Relaxed structures: Fm-3m NaCl(100) on I4/mmm Sr3Ti2O7(001)

1 cell of NaCl(100) on 1 of Sr3Ti2O7(001), with [01-1] along [010]; the film is strained by −0.8% and −0.8% in the plane and +0.5% along its normal. The learned potential PET-MAD placed the film on the substrate, for up to three pairs of terminations. DFT then relaxed up to 6 Å on each side of the interface, with the rest of the substrate held and the rest of the film rigid, and the same atoms of each slab alone.

The interface (7 Cl, 7 Na, 14 O, 6 Sr and 4 Ti atoms), relaxed in r2SCAN+rVV10:
38
Lattice="3.896 0 0 0 3.896 0 0 0 50.4" pbc="T T F"
O 3.892 3.893 6.524
Sr 1.956 1.951 6.724
Ti 0.005 0.002 8.433
O 3.895 1.946 8.472
O 1.947 3.894 8.472
O 3.894 3.894 10.44
Sr 1.953 1.949 10.455
Ti 0 0 12.409
O 1.948 0 12.38
O 0 1.948 12.38
Sr 1.948 1.948 14.178
O 0 0 14.366
O 1.948 1.948 16.653
Sr 0 0 16.841
O 1.948 0 18.639
O 0 1.948 18.639
Ti 1.948 1.948 18.61
Sr 3.895 0 20.57
O 1.948 1.948 20.586
O 1.948 0.001 22.535
O 0.001 1.949 22.535
Ti 1.946 1.948 22.577
Sr 3.895 0.001 24.275
O 1.949 1.949 24.513
Na 1.949 1.95 26.919
Cl 0.001 0.002 27.175
Na 0.001 0.004 29.921
Cl 1.949 1.952 29.866
Cl 0.002 0.004 32.681
Na 1.95 1.952 32.681
Na 0.002 0.004 35.472
Cl 1.95 1.952 35.472
Cl 0.002 0.004 38.263
Na 1.95 1.952 38.263
Cl 1.953 1.952 41.039
Na 0.012 0.009 41.07
Na 1.953 1.952 43.787
Cl 0.004 0.002 43.895

The strained slab of Fm-3m NaCl(100) alone (7 Cl and 7 Na atoms), relaxed in r2SCAN+rVV10:
14
Lattice="3.896 0 0 0 3.896 0 0 0 30.24" pbc="T T F"
Cl 0.007 0.002 6.701
Na 1.955 1.951 6.813
Na 0.006 0.003 9.516
Cl 1.954 1.95 9.55
Cl 0.004 0.007 12.325
Na 1.952 1.955 12.325
Na 0.004 0.007 15.116
Cl 1.952 1.955 15.116
Cl 0.004 0.007 17.907
Na 1.952 1.955 17.907
Na 0.015 0.011 20.714
Cl 1.956 1.954 20.683
Na 1.956 1.954 23.431
Cl 0.007 0.004 23.539
